Relaxed structures from a DFT study of Ni(CH3CH(CH3)NCHCNCH(CH3)CH3)(iPr-dad) adsorbed on Si-terminated NiSi2(111)

They can include metastable forms and reference structures, such as a clean host or a free molecule. Learned potentials proposed many of the starting structures, and made any amorphous part.

A slab (C16H31N4Ni49Si96), relaxed in rev-vdW-DF2 with the first 72 atoms held:
196
Lattice="13.3188 0 0 -6.6594 11.5344 0 0 0 30" pbc="T T F"
Si 2.22 0 6
Si 8.879 0 6
Si -1.11 1.922 6
Si 5.549 1.922 6
Si 2.22 3.845 6
Si 8.879 3.845 6
Si -1.11 5.767 6
Si 5.55 5.767 6
Si -4.44 7.69 6
Si 2.22 7.69 6
Si -1.11 9.612 6
Si 5.55 9.612 6
Ni 4.44 0 6.785
Ni 11.099 0 6.785
Ni 1.11 1.922 6.785
Ni 7.769 1.922 6.785
Ni -2.22 3.845 6.785
Ni 4.44 3.845 6.785
Ni 1.11 5.767 6.785
Ni 7.769 5.767 6.785
Ni -2.22 7.69 6.785
Ni 4.44 7.69 6.785
Ni -5.549 9.612 6.785
Ni 1.11 9.612 6.785
Si 0 0 7.57
Si 6.659 0 7.57
Si 3.33 1.922 7.57
Si 9.989 1.922 7.57
Si 0 3.845 7.57
Si 6.659 3.845 7.57
Si -3.33 5.767 7.57
Si 3.33 5.767 7.57
Si 0 7.69 7.57
Si 6.659 7.69 7.57
Si -3.33 9.612 7.57
Si 3.33 9.612 7.57
Si 4.44 0 9.139
Si 11.099 0 9.139
Si 1.11 1.922 9.139
Si 7.769 1.922 9.139
Si -2.22 3.845 9.139
Si 4.44 3.845 9.139
Si 1.11 5.767 9.139
Si 7.769 5.767 9.139
Si -2.22 7.69 9.139
Si 4.44 7.69 9.139
Si -5.549 9.612 9.139
Si 1.11 9.612 9.139
Ni 0 0 9.924
Ni 6.659 0 9.924
Ni 3.33 1.922 9.924
Ni 9.989 1.922 9.924
Ni 0 3.845 9.924
Ni 6.659 3.845 9.924
Ni -3.33 5.767 9.924
Ni 3.33 5.767 9.924
Ni 0 7.69 9.924
Ni 6.659 7.69 9.924
Ni -3.33 9.612 9.924
Ni 3.33 9.612 9.924
Si 2.22 0 10.709
Si 8.879 0 10.709
Si -1.11 1.922 10.709
Si 5.549 1.922 10.709
Si 2.22 3.845 10.709
Si 8.879 3.845 10.709
Si -1.11 5.767 10.709
Si 5.55 5.767 10.709
Si -4.44 7.69 10.709
Si 2.22 7.69 10.709
Si -1.11 9.612 10.709
Si 5.55 9.612 10.709
Si 0.007 0.012 12.28
Si 6.679 0.011 12.287
Si 9.981 1.94 12.285
Si 3.357 1.954 12.281
Si 0.006 3.857 12.286
Si 6.663 3.857 12.28
Si -3.323 5.781 12.277
Si 3.331 5.769 12.282
Si 0.011 7.699 12.278
Si 6.658 7.673 12.282
Si -3.316 9.625 12.282
Si 3.326 9.622 12.274
Ni 2.245 0.039 13.009
Ni 5.543 9.6 13.018
Ni 8.895 0.012 13.086
Ni 5.579 1.933 13.076
Ni 12.203 1.924 13.053
Ni 2.224 3.854 13.076
Ni 8.872 3.874 13.065
Ni -1.102 5.784 13.064
Ni 5.537 5.755 13.088
Ni -4.435 7.691 13.053
Ni 2.231 7.697 13.063
Ni -1.103 9.615 13.057
Si -5.545 9.638 13.748
Si 4.449 0.009 13.845
Si 1.107 1.926 13.849
Si -2.222 3.851 13.825
Si 4.453 11.513 13.832
Si 7.794 1.936 13.897
Si 4.438 3.824 13.907
Si 1.118 5.769 13.861
Si 7.756 5.785 13.893
Si -2.224 7.701 13.864
Si 4.448 7.688 13.868
Si 1.112 9.613 13.86
Si 2.27 0.061 15.402
Si 12.196 1.91 15.425
Si -1.113 5.798 15.445
Si 2.243 7.674 15.438
Si 8.857 7.705 15.447
Si 5.58 9.573 15.39
Si 5.628 1.916 15.479
Si 2.201 3.823 15.487
Si 8.851 3.926 15.46
Si 5.524 5.71 15.492
Si -1.081 9.621 15.456
Si 2.228 11.532 15.49
Ni -5.515 9.71 15.966
Ni 4.488 0.003 16.135
Ni -2.231 3.875 16.103
Ni 4.471 11.44 16.115
Ni 1.057 1.897 16.152
Ni 7.852 1.958 16.216
Ni 4.409 3.749 16.223
Ni 1.118 5.779 16.168
Ni 7.722 5.824 16.221
Ni -2.247 7.727 16.17
Ni 4.488 7.672 16.181
Ni 1.119 9.602 16.166
Si 10.105 1.908 16.907
Si -0.023 3.842 16.889
Si 3.352 5.752 16.919
Si 9.977 5.777 16.913
Si -0.014 7.695 16.89
Si 3.321 9.544 16.891
Si -3.379 9.688 16.907
Si 6.674 0.013 16.962
Si 3.291 1.788 17.005
Si 6.659 3.842 16.966
Si 6.734 7.87 17.009
Si -0.004 0.029 17.112
C 11.611 0.13 18.157
N 10.85 1.296 18.419
Ni 7.468 9.704 18.389
H 2.816 3.679 18.65
N -3.703 9.676 18.702
N 2.851 1.602 18.779
H -2.549 7.957 18.769
C 4.875 10.593 19.146
H 9.89 3.732 19.323
H 4.171 7.534 19.375
N 5.846 9.746 19.396
C 2.408 0.566 19.52
C 2.789 2.939 19.468
C -2.966 8.649 19.52
C -4.311 10.693 19.472
H 8.342 1.739 19.578
H -1.165 9.869 19.553
H 0.623 2.857 19.677
H 4.95 3.03 19.698
H -1.698 3.571 19.69
C 10.503 1.696 19.799
H 8.631 7.372 19.837
H 3.985 10.56 19.786
H 8.956 0.145 20.044
C 10.619 3.211 19.965
C 9.096 1.226 20.195
C 4.044 3.138 20.314
C 1.501 3.188 20.252
H 6.431 7.995 20.326
C -1.8 9.306 20.255
H 1.906 0.895 20.436
H 1.404 4.27 20.425
C -3.876 7.829 20.425
C 4.295 7.988 20.369
H 11.252 1.211 20.454
C 5.626 8.734 20.463
H -4.599 10.319 20.461
H 3.431 8.644 20.558
H -1.179 8.534 20.734
H 4.047 4.147 20.755
H -3.289 7.017 20.882
H 10.408 3.492 21.009
H -2.154 10 21.035
H 4.083 2.399 21.131
H 4.274 7.185 21.123
H 1.495 2.698 21.239
H -4.313 8.42 21.246
H 8.896 1.459 21.253
C 5.818 9.401 21.829
H 6.782 9.93 21.878
H 5.017 10.133 22.02
H 5.791 8.649 22.631

A slab (C16H31N4Ni49Si96), relaxed in rev-vdW-DF2 with the first 72 atoms held:
196
Lattice="13.3188 0 0 -6.6594 11.5344 0 0 0 30" pbc="T T F"
Si 2.22 0 6
Si 8.879 0 6
Si -1.11 1.922 6
Si 5.549 1.922 6
Si 2.22 3.845 6
Si 8.879 3.845 6
Si -1.11 5.767 6
Si 5.55 5.767 6
Si -4.44 7.69 6
Si 2.22 7.69 6
Si -1.11 9.612 6
Si 5.55 9.612 6
Ni 4.44 0 6.785
Ni 11.099 0 6.785
Ni 1.11 1.922 6.785
Ni 7.769 1.922 6.785
Ni -2.22 3.845 6.785
Ni 4.44 3.845 6.785
Ni 1.11 5.767 6.785
Ni 7.769 5.767 6.785
Ni -2.22 7.69 6.785
Ni 4.44 7.69 6.785
Ni -5.549 9.612 6.785
Ni 1.11 9.612 6.785
Si 0 0 7.57
Si 6.659 0 7.57
Si 3.33 1.922 7.57
Si 9.989 1.922 7.57
Si 0 3.845 7.57
Si 6.659 3.845 7.57
Si -3.33 5.767 7.57
Si 3.33 5.767 7.57
Si 0 7.69 7.57
Si 6.659 7.69 7.57
Si -3.33 9.612 7.57
Si 3.33 9.612 7.57
Si 4.44 0 9.139
Si 11.099 0 9.139
Si 1.11 1.922 9.139
Si 7.769 1.922 9.139
Si -2.22 3.845 9.139
Si 4.44 3.845 9.139
Si 1.11 5.767 9.139
Si 7.769 5.767 9.139
Si -2.22 7.69 9.139
Si 4.44 7.69 9.139
Si -5.549 9.612 9.139
Si 1.11 9.612 9.139
Ni 0 0 9.924
Ni 6.659 0 9.924
Ni 3.33 1.922 9.924
Ni 9.989 1.922 9.924
Ni 0 3.845 9.924
Ni 6.659 3.845 9.924
Ni -3.33 5.767 9.924
Ni 3.33 5.767 9.924
Ni 0 7.69 9.924
Ni 6.659 7.69 9.924
Ni -3.33 9.612 9.924
Ni 3.33 9.612 9.924
Si 2.22 0 10.709
Si 8.879 0 10.709
Si -1.11 1.922 10.709
Si 5.549 1.922 10.709
Si 2.22 3.845 10.709
Si 8.879 3.845 10.709
Si -1.11 5.767 10.709
Si 5.55 5.767 10.709
Si -4.44 7.69 10.709
Si 2.22 7.69 10.709
Si -1.11 9.612 10.709
Si 5.55 9.612 10.709
Si 0.015 0.016 12.277
Si 6.661 0.021 12.283
Si 3.333 1.943 12.289
Si 9.993 1.933 12.29
Si 0.005 3.856 12.279
Si 6.671 3.855 12.272
Si 3.349 5.765 12.27
Si 9.981 5.771 12.292
Si 0.004 7.693 12.274
Si 6.674 7.697 12.275
Si -3.321 9.623 12.281
Si 3.335 9.623 12.287
Ni 2.231 7.672 13.036
Ni 5.564 9.625 13.043
Ni 2.232 0.009 13.061
Ni 8.873 0.016 13.053
Ni -1.096 1.932 13.05
Ni 5.56 1.948 13.061
Ni 8.867 3.838 13.086
Ni 2.221 3.869 13.079
Ni -1.112 5.778 13.058
Ni 5.569 5.767 13.059
Ni -4.438 7.707 13.08
Ni -1.098 9.617 13.065
Si 4.448 0.016 13.839
Si 11.104 0.016 13.848
Si 11.094 3.841 13.836
Si 4.459 7.687 13.805
Si 1.128 9.603 13.799
Si 1.114 1.926 13.852
Si 7.765 1.914 13.919
Si 4.442 3.854 13.87
Si 1.096 5.773 13.881
Si 7.781 5.767 13.876
Si -2.219 7.697 13.863
Si -5.547 9.634 13.879
Si -1.14 5.757 15.437
Si 5.585 5.753 15.445
Si 2.231 7.623 15.396
Si -1.092 9.618 15.432
Si 5.584 9.619 15.414
Si 2.229 0.023 15.471
Si 8.868 0.017 15.459
Si -1.103 1.934 15.454
Si 5.547 1.967 15.459
Si 8.861 3.824 15.505
Si 2.203 3.882 15.47
Si -4.443 7.729 15.473
Ni 4.469 0.021 16.124
Ni 11.094 0.018 16.134
Ni 1.113 1.94 16.144
Ni 11.082 3.837 16.117
Ni 4.468 7.66 16.086
Ni 1.189 9.558 16.058
Ni 7.763 1.887 16.245
Ni 4.431 3.876 16.182
Ni 1.058 5.816 16.224
Ni 7.786 5.782 16.186
Ni -2.212 7.725 16.18
Ni -5.566 9.667 16.195
Si 3.396 9.582 16.712
Si 3.331 1.925 16.901
Si -0.025 3.849 16.92
Si -3.303 5.78 16.891
Si 3.314 5.798 16.91
Si 6.655 7.716 16.916
Si -3.328 9.652 16.93
Si 13.211 0.07 17.029
Si 10.083 1.879 17.045
Si 6.667 3.834 16.953
Si -0.047 7.762 16.989
Si 0.002 11.416 16.972
C 0.774 9.136 18.094
N 0.127 10.372 18.416
Ni 3.723 10.704 18.528
H 9.536 3.9 18.748
H 1.859 0.239 18.772
N 13.109 0.247 18.78
N 10.356 2.002 18.783
C 1.786 8.609 19.025
H 6.059 1.25 19.314
H 4.606 0.236 19.449
H 1.639 7.575 19.364
N 2.846 9.256 19.437
C 11.934 0.14 19.547
C 1.065 0.196 19.544
C 9.84 3.177 19.527
C 10.756 0.909 19.574
H 3.775 6.622 19.646
H 7.762 9.556 19.648
H 7.84 2.364 19.743
H -1.514 4.085 19.706
H 1.122 2.348 19.832
C -0.206 10.688 19.819
C 5.603 0.419 19.876
H -1.871 9.302 19.924
H 4.741 8.885 20.181
C -5.405 10.42 20.312
C 1.212 1.43 20.433
C 8.597 2.864 20.362
C 10.956 3.816 20.353
H 0.742 10.869 20.369
H 10.182 0.795 20.504
H -0.34 8.608 20.513
C 3.709 8.638 20.485
C -0.947 9.525 20.481
H 5.407 11.079 20.461
C 3.62 7.12 20.615
H 8.163 3.8 20.745
H -4.38 10.371 20.711
H 5.487 0.746 20.921
H 2.194 1.43 20.93
H -2.728 4.727 20.851
H 2.659 6.787 21.036
H 11.318 3.121 21.127
H 0.433 1.448 21.212
H 8.825 2.226 21.231
H 7.227 10.338 21.17
H 4.413 6.783 21.299
H -1.211 9.792 21.515
H 3.489 10.421 21.733
C 3.409 9.328 21.819
H 2.387 9.086 22.148
H 4.113 8.986 22.593

A slab (C16H31N4Ni49Si96), relaxed in rev-vdW-DF2 with the first 72 atoms held:
196
Lattice="13.3188 0 0 -6.6594 11.5344 0 0 0 30" pbc="T T F"
Si 2.22 0 6
Si 8.879 0 6
Si -1.11 1.922 6
Si 5.549 1.922 6
Si 2.22 3.845 6
Si 8.879 3.845 6
Si -1.11 5.767 6
Si 5.55 5.767 6
Si -4.44 7.69 6
Si 2.22 7.69 6
Si -1.11 9.612 6
Si 5.55 9.612 6
Ni 4.44 0 6.785
Ni 11.099 0 6.785
Ni 1.11 1.922 6.785
Ni 7.769 1.922 6.785
Ni -2.22 3.845 6.785
Ni 4.44 3.845 6.785
Ni 1.11 5.767 6.785
Ni 7.769 5.767 6.785
Ni -2.22 7.69 6.785
Ni 4.44 7.69 6.785
Ni -5.549 9.612 6.785
Ni 1.11 9.612 6.785
Si 0 0 7.57
Si 6.659 0 7.57
Si 3.33 1.922 7.57
Si 9.989 1.922 7.57
Si 0 3.845 7.57
Si 6.659 3.845 7.57
Si -3.33 5.767 7.57
Si 3.33 5.767 7.57
Si 0 7.69 7.57
Si 6.659 7.69 7.57
Si -3.33 9.612 7.57
Si 3.33 9.612 7.57
Si 4.44 0 9.139
Si 11.099 0 9.139
Si 1.11 1.922 9.139
Si 7.769 1.922 9.139
Si -2.22 3.845 9.139
Si 4.44 3.845 9.139
Si 1.11 5.767 9.139
Si 7.769 5.767 9.139
Si -2.22 7.69 9.139
Si 4.44 7.69 9.139
Si -5.549 9.612 9.139
Si 1.11 9.612 9.139
Ni 0 0 9.924
Ni 6.659 0 9.924
Ni 3.33 1.922 9.924
Ni 9.989 1.922 9.924
Ni 0 3.845 9.924
Ni 6.659 3.845 9.924
Ni -3.33 5.767 9.924
Ni 3.33 5.767 9.924
Ni 0 7.69 9.924
Ni 6.659 7.69 9.924
Ni -3.33 9.612 9.924
Ni 3.33 9.612 9.924
Si 2.22 0 10.709
Si 8.879 0 10.709
Si -1.11 1.922 10.709
Si 5.549 1.922 10.709
Si 2.22 3.845 10.709
Si 8.879 3.845 10.709
Si -1.11 5.767 10.709
Si 5.55 5.767 10.709
Si -4.44 7.69 10.709
Si 2.22 7.69 10.709
Si -1.11 9.612 10.709
Si 5.55 9.612 10.709
Si 0.002 0.004 12.287
Si 6.667 0.018 12.283
Si 3.353 1.917 12.271
Si 9.989 1.945 12.285
Si 0 3.85 12.284
Si 6.666 3.862 12.29
Si -3.329 5.779 12.268
Si 3.342 5.784 12.285
Si -0.01 7.718 12.284
Si 6.682 7.704 12.285
Si -3.303 9.621 12.282
Si 3.333 9.633 12.275
Ni 2.235 0 13.037
Ni 2.242 3.833 13.015
Ni -1.127 5.78 13.033
Ni 2.213 7.719 13.03
Ni 8.884 0.017 13.058
Ni -1.112 1.931 13.066
Ni 5.558 1.932 13.076
Ni 8.879 3.871 13.087
Ni 5.561 5.795 13.067
Ni -4.405 7.695 13.067
Ni -1.095 9.644 13.109
Ni 5.547 9.609 13.072
Si 1.106 5.761 13.747
Si 1.121 1.919 13.815
Si 4.446 3.856 13.84
Si -5.532 9.615 13.823
Si 4.437 0.023 13.919
Si 11.099 0.005 13.863
Si 7.769 1.931 13.872
Si -2.215 3.856 13.866
Si 7.773 5.796 13.89
Si -2.192 7.702 13.899
Si 4.416 7.694 13.858
Si 1.126 9.627 13.889
Si 8.875 0.029 15.445
Si 2.24 3.796 15.394
Si -1.143 5.792 15.426
Si 2.164 7.679 15.396
Si 5.543 9.607 15.433
Si -4.429 11.506 15.43
Si 5.556 1.949 15.487
Si 12.211 1.909 15.472
Si 8.876 3.881 15.478
Si 5.576 5.793 15.461
Si -4.339 7.703 15.464
Si -1.085 9.669 15.526
Ni 1.075 5.678 15.97
Ni 1.122 1.886 16.083
Ni 4.456 3.882 16.124
Ni -5.525 9.587 16.103
Ni 4.414 0.08 16.245
Ni 7.774 1.944 16.18
Ni -2.216 3.849 16.166
Ni 7.788 5.834 16.205
Ni 4.344 7.642 16.162
Ni -2.137 7.727 16.233
Ni 1.167 9.613 16.214
Ni 4.447 11.508 16.179
Si 10.002 1.916 16.904
Si 0.04 3.845 16.905
Si 6.667 3.885 16.924
Si 3.256 5.723 16.878
Si 6.616 7.763 16.898
Si -6.622 11.531 16.91
Si 6.68 0 16.954
Si 3.242 2.038 17.028
Si -3.298 5.79 16.951
Si 0.143 7.581 17.011
Si -3.332 9.646 16.952
Si 3.398 9.612 16.994
C 4.367 8.128 18.153
Ni 1.594 6.184 18.294
N 5.748 8.131 18.422
N 0.303 3.63 18.62
H 5.214 1.74 18.663
H -1.321 2.365 18.784
N 3.334 2.64 18.782
H 8.387 8.08 19.181
C 1.416 4.234 19.263
C 3.468 8.118 19.305
C 2.681 3.637 19.415
C 4.547 2.086 19.474
C -0.655 2.904 19.484
N 2.333 7.485 19.454
H -2.046 4.568 19.637
H 7.628 6.514 19.577
H 0.57 9.534 19.649
H 3.632 0.119 19.66
H 0.683 1.21 19.748
H 5.518 4.024 19.738
H 7.128 10.232 19.674
C 6.298 8.233 19.787
C 7.674 7.576 19.856
H 3.792 8.764 20.134
H 5.405 10.216 20.086
H 3.257 4.109 20.22
H 1.154 4.802 20.175
C 6.359 9.693 20.249
C 4.135 0.864 20.295
C 5.339 3.095 20.301
C -1.519 3.867 20.302
C 0.048 1.867 20.36
H 6.319 2.652 20.535
H 5.618 7.669 20.456
H 0.599 7.217 20.555
C 1.507 7.839 20.642
C 1.067 9.303 20.604
H 5.024 0.389 20.74
H 1.927 9.983 20.711
H -0.7 1.246 20.877
H 11.05 3.308 20.883
H 8.073 7.655 20.878
H -0.91 4.446 21.015
H 3.449 1.158 21.105
H 0.677 2.349 21.124
H 4.852 3.338 21.258
H 6.615 9.752 21.319
H 0.363 9.508 21.426
H 2.529 6.406 21.924
C 2.214 7.46 21.945
H 3.105 8.082 22.119
H 1.535 7.603 22.799

A slab (C16H31N4Ni49Si96), relaxed in rev-vdW-DF2 with the first 72 atoms held:
196
Lattice="13.3188 0 0 -6.6594 11.5344 0 0 0 30" pbc="T T F"
Si 2.22 0 6
Si 8.879 0 6
Si -1.11 1.922 6
Si 5.549 1.922 6
Si 2.22 3.845 6
Si 8.879 3.845 6
Si -1.11 5.767 6
Si 5.55 5.767 6
Si -4.44 7.69 6
Si 2.22 7.69 6
Si -1.11 9.612 6
Si 5.55 9.612 6
Ni 4.44 0 6.785
Ni 11.099 0 6.785
Ni 1.11 1.922 6.785
Ni 7.769 1.922 6.785
Ni -2.22 3.845 6.785
Ni 4.44 3.845 6.785
Ni 1.11 5.767 6.785
Ni 7.769 5.767 6.785
Ni -2.22 7.69 6.785
Ni 4.44 7.69 6.785
Ni -5.549 9.612 6.785
Ni 1.11 9.612 6.785
Si 0 0 7.57
Si 6.659 0 7.57
Si 3.33 1.922 7.57
Si 9.989 1.922 7.57
Si 0 3.845 7.57
Si 6.659 3.845 7.57
Si -3.33 5.767 7.57
Si 3.33 5.767 7.57
Si 0 7.69 7.57
Si 6.659 7.69 7.57
Si -3.33 9.612 7.57
Si 3.33 9.612 7.57
Si 4.44 0 9.139
Si 11.099 0 9.139
Si 1.11 1.922 9.139
Si 7.769 1.922 9.139
Si -2.22 3.845 9.139
Si 4.44 3.845 9.139
Si 1.11 5.767 9.139
Si 7.769 5.767 9.139
Si -2.22 7.69 9.139
Si 4.44 7.69 9.139
Si -5.549 9.612 9.139
Si 1.11 9.612 9.139
Ni 0 0 9.924
Ni 6.659 0 9.924
Ni 3.33 1.922 9.924
Ni 9.989 1.922 9.924
Ni 0 3.845 9.924
Ni 6.659 3.845 9.924
Ni -3.33 5.767 9.924
Ni 3.33 5.767 9.924
Ni 0 7.69 9.924
Ni 6.659 7.69 9.924
Ni -3.33 9.612 9.924
Ni 3.33 9.612 9.924
Si 2.22 0 10.709
Si 8.879 0 10.709
Si -1.11 1.922 10.709
Si 5.549 1.922 10.709
Si 2.22 3.845 10.709
Si 8.879 3.845 10.709
Si -1.11 5.767 10.709
Si 5.55 5.767 10.709
Si -4.44 7.69 10.709
Si 2.22 7.69 10.709
Si -1.11 9.612 10.709
Si 5.55 9.612 10.709
Si 0.008 0.017 12.277
Si 6.662 0.02 12.284
Si 3.33 1.946 12.29
Si 9.995 1.938 12.288
Si 0.007 3.86 12.279
Si 6.668 3.857 12.272
Si 3.347 5.77 12.27
Si 9.984 5.771 12.291
Si 0.002 7.682 12.279
Si 6.676 7.696 12.274
Si -3.32 9.623 12.281
Si 3.331 9.617 12.287
Ni 8.877 0.016 13.047
Ni 2.226 7.669 13.047
Ni 5.561 9.618 13.033
Ni 2.221 0.01 13.053
Ni -1.095 1.941 13.053
Ni 5.556 1.95 13.059
Ni 8.867 3.842 13.077
Ni 2.221 3.876 13.08
Ni -1.117 5.763 13.076
Ni 5.569 5.772 13.063
Ni -4.434 7.709 13.084
Ni -1.094 9.614 13.062
Si 4.441 0.013 13.815
Si 11.112 0.017 13.828
Si 1.112 1.934 13.849
Si 4.454 7.688 13.819
Si 1.134 9.604 13.803
Si 7.765 1.915 13.904
Si 11.086 3.832 13.873
Si 4.439 3.86 13.868
Si 1.093 5.776 13.905
Si 7.782 5.77 13.872
Si -2.212 7.691 13.869
Si -5.549 9.633 13.873
Si 5.579 5.768 15.446
Si 2.225 7.639 15.421
Si -1.082 9.614 15.424
Si 5.582 9.612 15.4
Si 2.212 0.03 15.462
Si 8.896 0.026 15.451
Si -1.086 1.954 15.468
Si 5.543 1.969 15.451
Si 8.854 3.839 15.483
Si 2.206 3.907 15.475
Si -1.142 5.734 15.465
Si -4.427 7.732 15.472
Ni 4.45 0.021 16.088
Ni 11.146 0.042 16.095
Ni 1.125 1.967 16.13
Ni 4.46 7.671 16.113
Ni 1.208 9.59 16.064
Ni 7.764 1.893 16.233
Ni 11.057 3.808 16.178
Ni 4.436 3.885 16.179
Ni 7.79 5.793 16.182
Ni -2.191 7.715 16.188
Ni -5.569 9.665 16.197
Ni 1.055 5.827 16.259
Si 3.442 9.619 16.765
Si 3.334 1.929 16.883
Si 6.664 3.843 16.932
Si -3.303 5.777 16.908
Si 3.314 5.805 16.934
Si 6.665 7.72 16.898
Si -3.312 9.646 16.908
Si -0.016 11.448 16.913
Si 13.26 0.043 17.034
Si -0.034 3.841 16.964
Si -0.023 7.798 17.025
Si 10.01 1.83 17.056
C 0.74 9.228 18.108
Ni 3.495 11.096 18.348
N 0.04 10.451 18.378
N 0.002 0.351 18.798
H -4.82 10.886 18.777
N 10.265 1.534 18.903
H 8.923 3.948 18.855
C 1.789 8.872 19.062
H 4.625 0.495 19.296
H 6.151 1.4 19.295
H 8.232 1.549 19.282
H 4.899 8.03 19.289
C -0.553 1.494 19.362
C 11.508 2.01 19.392
N 2.737 9.7 19.447
H 1.779 7.849 19.467
C -5.515 11.27 19.546
H 6.804 9.35 19.688
C 5.597 0.591 19.799
C 9.116 1.974 19.782
C -0.306 10.803 19.767
H 2.3 1.571 19.865
H 0.161 2.139 19.884
H 11.45 2.983 19.889
C 8.932 3.49 19.854
H -2.076 9.549 19.869
H 3.687 7.08 20.174
C 4.364 7.946 20.244
H 7.963 3.712 20.328
C 7.301 10.074 20.35
H 0.635 10.92 20.34
C 1.931 0.7 20.43
H -0.592 8.728 20.411
C -1.13 9.688 20.416
H 9.712 3.983 20.453
C 3.61 9.235 20.57
H 4.349 10.041 20.708
H 2.803 0.164 20.829
H 5.424 0.899 20.841
H -5.178 9.564 20.849
H 5.096 7.735 21.038
H 9.399 0.284 21.109
H 6.585 10.402 21.121
C 9.249 1.368 21.174
H 1.341 1.054 21.29
H -1.355 9.946 21.462
H 10.1 1.806 21.718
H 8.335 1.563 21.756
H 2.077 8.263 21.775
C 2.799 9.089 21.861
H 2.242 10.005 22.102
H 3.473 8.864 22.701
